Relaxed surfaces of WSb2O6 (P-1)

Miller indices refer to the conventional cell with roughly a = 7.4 Å, b = 7.4 Å, c = 10.3 Å, alpha = 71.0°, beta = 71.0°, gamma = 83.2°. A slab's termination, or an adsorbate's site, needn't be the most stable one. Unless it was free, the lattice is the bulk crystal's, which may come from another functional.

A (001) slab (72 O, 24 Sb and 12 W atoms), relaxed in r2SCAN with the first 44 atoms held:
108
Lattice="7.4577 0 0 -0.8824 7.4274 0 0 0 41.2302" pbc="T T F"
O 4.97 0.843 15.416
O 2.5 2.288 15.393
O 0.84 4.625 15.383
O 5.78 5.959 15.408
O 7.231 1.3 16.625
O 5.571 3.637 16.615
O 3.101 5.082 16.592
O 1.409 7.394 16.6
Sb 5.564 1.893 17.547
Sb 1.491 1.51 17.586
Sb 4.82 5.23 17.558
Sb 1.443 5.663 17.556
O 0.898 0.06 18.903
O 6.899 2.69 18.917
O 4.113 3.836 18.915
O 2.78 6.467 18.898
O 3.611 1.457 20.093
O 1.714 3.55 20.091
O -0.536 5.175 20.063
O 5.01 7.248 20.082
W -0.021 3.524 20.515
W 3.75 3.156 20.614
W -0.74 7.22 20.616
W 3.031 6.852 20.716
O 0.282 1.491 21.137
O 5.458 3.128 21.149
O 1.296 6.826 21.139
O 3.546 5.2 21.167
O 4.451 0.258 22.313
O 2.994 2.889 22.327
O 0.23 3.909 22.332
O 6.355 6.54 22.315
Sb 2.402 1.438 23.644
Sb 5.786 1.055 23.683
Sb 1.567 4.713 23.674
Sb 5.647 5.146 23.672
O 4.119 1.648 24.605
O 1.601 2.982 24.63
O -0.091 5.294 24.638
O 4.897 6.739 24.615
O 1.392 0.66 25.837
O 6.38 2.105 25.814
O 4.688 4.417 25.822
O 2.17 5.751 25.847
O 0.724 0.634 7.292
O 6.507 2.971 7.304
O 3.928 4.233 7.349
O 2.331 6.631 7.354
Sb 6.58 1.252 8.218
Sb 2.407 0.73 8.268
Sb 5.64 4.43 8.265
Sb 2.338 4.904 8.259
O 0.326 1.998 9.67
O 5.08 3.093 9.678
O 3.554 5.652 9.7
O 0.843 6.874 9.691
O 4.541 0.744 10.795
O 2.592 2.776 10.815
O 0.357 4.452 10.824
O 5.878 6.496 10.822
W 4.141 6.508 11.275
W 4.307 2.779 11.372
W 0.455 6.153 11.377
W 0.617 2.421 11.475
O 6.336 2.425 11.925
O 4.406 4.48 11.925
O 2.164 6.15 11.937
O 1.105 0.759 11.954
O 3.931 2.091 13.075
O 1.163 3.257 13.077
O -0.306 5.861 13.085
O 4.41 6.914 13.086
Sb 3.248 0.686 14.439
Sb 6.577 4.401 14.419
Sb 6.641 0.27 14.451
Sb 2.517 4.034 14.452
Sb 0.644 2.262 26.791
Sb 4.71 2.678 26.78
Sb 3.891 5.974 26.812
Sb 0.493 6.342 26.778
O 6.057 3.461 28.144
O 3.316 4.514 28.145
O -0.039 0.858 28.155
O 1.847 7.119 28.153
O 5.014 0.523 29.305
O 2.788 2.189 29.277
O 0.846 4.226 29.293
O 6.062 5.896 29.305
W 3.275 0.527 29.755
W 7.044 0.169 29.858
W 2.555 4.222 29.853
W 6.327 3.868 29.955
O 1.301 0.172 30.415
O 6.81 2.204 30.435
O 4.59 3.88 30.409
O 2.653 5.924 30.407
O 2.168 3.502 31.539
O -0.544 4.724 31.531
O 3.566 0.951 31.56
O 5.387 7.282 31.553
Sb 4.771 1.696 33.012
Sb 1.485 2.218 32.962
Sb 0.672 5.472 32.972
Sb 4.828 5.945 32.965
O 3.168 2.315 33.938
O 0.679 3.745 33.876
O 6.54 6.143 33.881
O 3.96 7.404 33.926
